Relaxed structures from a DFT study of Fe (Im-3m); in tension along [111]

They can include metastable forms, forms that only their symmetry keeps from distorting, and reference structures, such as a clean host or a free molecule. Many lattices were held, and may come from another functional.

The crystal (Fe, net moment 2.1 μB), relaxed in PBEsol with its tensile strain held at 1% and its other strains free:
{"group": "R-3m", "cell": {"a": 3.933, "c": 2.439}, "sites": [["Fe", "3a", 0, 0, 0]]}

The crystal (Fe, net moment 2.1 μB), relaxed in PBEsol with its tensile strain held at 2.5% and its other strains free:
{"group": "R-3m", "cell": {"a": 3.918, "c": 2.475}, "sites": [["Fe", "3a", 0, 0, 0]]}

The crystal (Fe, net moment 2.2 μB), relaxed in PBEsol with its tensile strain held at 5% and its other strains free:
{"group": "R-3m", "cell": {"a": 3.895, "c": 2.535}, "sites": [["Fe", "3a", 0, 0, 0]]}

The crystal (Fe, net moment 2.2 μB), relaxed in PBEsol with its tensile strain held at 7.5% and its other strains free:
{"group": "R-3m", "cell": {"a": 3.872, "c": 2.596}, "sites": [["Fe", "3a", 0, 0, 0]]}

The crystal (Fe, net moment 2.2 μB), relaxed in PBEsol with its tensile strain held at 10% and its other strains free:
{"group": "R-3m", "cell": {"a": 3.851, "c": 2.656}, "sites": [["Fe", "3a", 0, 0, 0]]}

The crystal (Fe, net moment 2.2 μB), relaxed in PBEsol with its tensile strain held at 12.5% and its other strains free:
{"group": "R-3m", "cell": {"a": 3.833, "c": 2.716}, "sites": [["Fe", "3a", 0, 0, 0]]}

The crystal (Fe, net moment 2.3 μB), relaxed in PBEsol with its tensile strain held at 15% and its other strains free:
{"group": "R-3m", "cell": {"a": 3.815, "c": 2.777}, "sites": [["Fe", "3a", 0, 0, 0]]}

The crystal (Fe, net moment 2.3 μB), relaxed in PBEsol with its tensile strain held at 17.5% and its other strains free:
{"group": "R-3m", "cell": {"a": 3.797, "c": 2.837}, "sites": [["Fe", "3a", 0, 0, 0]]}

The crystal (Fe, net moment 2.3 μB), relaxed in PBEsol with its tensile strain held at 20% and its other strains free:
{"group": "R-3m", "cell": {"a": 3.781, "c": 2.897}, "sites": [["Fe", "3a", 0, 0, 0]]}

The crystal (Fe, net moment 2.3 μB), relaxed in PBEsol with its tensile strain held at 22.5% and its other strains free:
{"group": "R-3m", "cell": {"a": 3.764, "c": 2.958}, "sites": [["Fe", "3a", 0, 0, 0]]}

The crystal (Fe, net moment 2.3 μB), relaxed in PBEsol with its tensile strain held at 25% and its other strains free:
{"group": "R-3m", "cell": {"a": 3.749, "c": 3.018}, "sites": [["Fe", "3a", 0, 0, 0]]}

The crystal (Fe, net moment 2.3 μB), relaxed in PBEsol with its tensile strain held at 27.5% and its other strains free:
{"group": "R-3m", "cell": {"a": 3.733, "c": 3.078}, "sites": [["Fe", "3a", 0, 0, 0]]}

The crystal (Fe, net moment 2.4 μB), relaxed in PBEsol with its tensile strain held at 32.5% and its other strains free:
{"group": "R-3m", "cell": {"a": 3.7, "c": 3.199}, "sites": [["Fe", "3a", 0, 0, 0]]}

The crystal (Fe, net moment 2.4 μB), relaxed in PBEsol with its tensile strain held at 35% and its other strains free:
{"group": "R-3m", "cell": {"a": 3.681, "c": 3.26}, "sites": [["Fe", "3a", 0, 0, 0]]}

The crystal (Fe, net moment 2.4 μB), relaxed in PBEsol with its tensile strain held at 30% and its other strains free:
{"group": "R-3m", "cell": {"a": 3.716, "c": 3.139}, "sites": [["Fe", "3a", 0, 0, 0]]}

The crystal (Fe, net moment 2.6 μB), relaxed in r2SCAN with its tensile strain held at 1% and its other strains free:
{"group": "R-3m", "cell": {"a": 4.039, "c": 2.504}, "sites": [["Fe", "3a", 0, 0, 0]]}

The crystal (Fe, net moment 2.7 μB), relaxed in r2SCAN with its tensile strain held at 2.5% and its other strains free:
{"group": "R-3m", "cell": {"a": 4.024, "c": 2.541}, "sites": [["Fe", "3a", 0, 0, 0]]}

The crystal (Fe, net moment 2.7 μB), relaxed in r2SCAN with its tensile strain held at 5% and its other strains free:
{"group": "R-3m", "cell": {"a": 3.997, "c": 2.603}, "sites": [["Fe", "3a", 0, 0, 0]]}

The crystal (Fe, net moment 2.7 μB), relaxed in r2SCAN with its tensile strain held at 7.5% and its other strains free:
{"group": "R-3m", "cell": {"a": 3.969, "c": 2.665}, "sites": [["Fe", "3a", 0, 0, 0]]}

The crystal (Fe, net moment 2.7 μB), relaxed in r2SCAN with its tensile strain held at 10% and its other strains free:
{"group": "R-3m", "cell": {"a": 3.947, "c": 2.727}, "sites": [["Fe", "3a", 0, 0, 0]]}

The crystal (Fe, net moment 2.7 μB), relaxed in r2SCAN with its tensile strain held at 12.5% and its other strains free:
{"group": "R-3m", "cell": {"a": 3.927, "c": 2.789}, "sites": [["Fe", "3a", 0, 0, 0]]}

The crystal (Fe, net moment 2.7 μB), relaxed in r2SCAN with its tensile strain held at 15% and its other strains free:
{"group": "R-3m", "cell": {"a": 3.909, "c": 2.851}, "sites": [["Fe", "3a", 0, 0, 0]]}

The crystal (Fe, net moment 2.7 μB), relaxed in r2SCAN with its tensile strain held at 17.5% and its other strains free:
{"group": "R-3m", "cell": {"a": 3.893, "c": 2.913}, "sites": [["Fe", "3a", 0, 0, 0]]}

The crystal (Fe, net moment 2.7 μB), relaxed in r2SCAN with its tensile strain held at 20% and its other strains free:
{"group": "R-3m", "cell": {"a": 3.877, "c": 2.975}, "sites": [["Fe", "3a", 0, 0, 0]]}

The crystal (Fe, net moment 2.8 μB), relaxed in r2SCAN with its tensile strain held at 22.5% and its other strains free:
{"group": "R-3m", "cell": {"a": 3.86, "c": 3.037}, "sites": [["Fe", "3a", 0, 0, 0]]}

The crystal (Fe, net moment 2.8 μB), relaxed in r2SCAN with its tensile strain held at 25% and its other strains free:
{"group": "R-3m", "cell": {"a": 3.845, "c": 3.099}, "sites": [["Fe", "3a", 0, 0, 0]]}

The crystal (Fe, net moment 2.8 μB), relaxed in r2SCAN with its tensile strain held at 27.5% and its other strains free:
{"group": "R-3m", "cell": {"a": 3.829, "c": 3.161}, "sites": [["Fe", "3a", 0, 0, 0]]}

The crystal (Fe, net moment 2.8 μB), relaxed in r2SCAN with its tensile strain held at 32.5% and its other strains free:
{"group": "R-3m", "cell": {"a": 3.796, "c": 3.285}, "sites": [["Fe", "3a", 0, 0, 0]]}

The crystal (Fe, net moment 2.8 μB), relaxed in r2SCAN with its tensile strain held at 35% and its other strains free:
{"group": "R-3m", "cell": {"a": 3.778, "c": 3.347}, "sites": [["Fe", "3a", 0, 0, 0]]}

The crystal (Fe, net moment 2.8 μB), relaxed in r2SCAN with its tensile strain held at 30% and its other strains free:
{"group": "R-3m", "cell": {"a": 3.812, "c": 3.223}, "sites": [["Fe", "3a", 0, 0, 0]]}

The crystal (Fe, net moment 2.2 μB), relaxed in RPBE with its tensile strain held at 1% and its other strains free:
{"group": "R-3m", "cell": {"a": 4.034, "c": 2.502}, "sites": [["Fe", "3a", 0, 0, 0]]}

The crystal (Fe, net moment 2.3 μB), relaxed in RPBE with its tensile strain held at 2.5% and its other strains free:
{"group": "R-3m", "cell": {"a": 4.017, "c": 2.539}, "sites": [["Fe", "3a", 0, 0, 0]]}

The crystal (Fe, net moment 2.3 μB), relaxed in RPBE with its tensile strain held at 5% and its other strains free:
{"group": "R-3m", "cell": {"a": 3.993, "c": 2.601}, "sites": [["Fe", "3a", 0, 0, 0]]}

The crystal (Fe, net moment 2.3 μB), relaxed in RPBE with its tensile strain held at 7.5% and its other strains free:
{"group": "R-3m", "cell": {"a": 3.973, "c": 2.663}, "sites": [["Fe", "3a", 0, 0, 0]]}

The crystal (Fe, net moment 2.4 μB), relaxed in RPBE with its tensile strain held at 10% and its other strains free:
{"group": "R-3m", "cell": {"a": 3.954, "c": 2.725}, "sites": [["Fe", "3a", 0, 0, 0]]}

The crystal (Fe, net moment 2.4 μB), relaxed in RPBE with its tensile strain held at 12.5% and its other strains free:
{"group": "R-3m", "cell": {"a": 3.936, "c": 2.787}, "sites": [["Fe", "3a", 0, 0, 0]]}

The crystal (Fe, net moment 2.4 μB), relaxed in RPBE with its tensile strain held at 15% and its other strains free:
{"group": "R-3m", "cell": {"a": 3.921, "c": 2.849}, "sites": [["Fe", "3a", 0, 0, 0]]}

The crystal (Fe, net moment 2.4 μB), relaxed in RPBE with its tensile strain held at 17.5% and its other strains free:
{"group": "R-3m", "cell": {"a": 3.906, "c": 2.911}, "sites": [["Fe", "3a", 0, 0, 0]]}

The crystal (Fe, net moment 2.4 μB), relaxed in RPBE with its tensile strain held at 20% and its other strains free:
{"group": "R-3m", "cell": {"a": 3.892, "c": 2.973}, "sites": [["Fe", "3a", 0, 0, 0]]}

The crystal (Fe, net moment 2.5 μB), relaxed in RPBE with its tensile strain held at 22.5% and its other strains free:
{"group": "R-3m", "cell": {"a": 3.878, "c": 3.035}, "sites": [["Fe", "3a", 0, 0, 0]]}

The crystal (Fe, net moment 2.5 μB), relaxed in RPBE with its tensile strain held at 25% and its other strains free:
{"group": "R-3m", "cell": {"a": 3.866, "c": 3.097}, "sites": [["Fe", "3a", 0, 0, 0]]}

The crystal (Fe, net moment 2.6 μB), relaxed in RPBE with its tensile strain held at 32.5% and its other strains free:
{"group": "R-3m", "cell": {"a": 3.828, "c": 3.283}, "sites": [["Fe", "3a", 0, 0, 0]]}

The crystal (Fe, net moment 2.6 μB), relaxed in RPBE with its tensile strain held at 35% and its other strains free:
{"group": "R-3m", "cell": {"a": 3.815, "c": 3.344}, "sites": [["Fe", "3a", 0, 0, 0]]}

The crystal (Fe, net moment 2.5 μB), relaxed in RPBE with its tensile strain held at 27.5% and its other strains free:
{"group": "R-3m", "cell": {"a": 3.853, "c": 3.159}, "sites": [["Fe", "3a", 0, 0, 0]]}

The crystal (Fe, net moment 2.6 μB), relaxed in RPBE with its tensile strain held at 37.5% and its other strains free:
{"group": "R-3m", "cell": {"a": 3.802, "c": 3.406}, "sites": [["Fe", "3a", 0, 0, 0]]}

The crystal (Fe, net moment 2.5 μB), relaxed in RPBE with its tensile strain held at 30% and its other strains free:
{"group": "R-3m", "cell": {"a": 3.84, "c": 3.221}, "sites": [["Fe", "3a", 0, 0, 0]]}
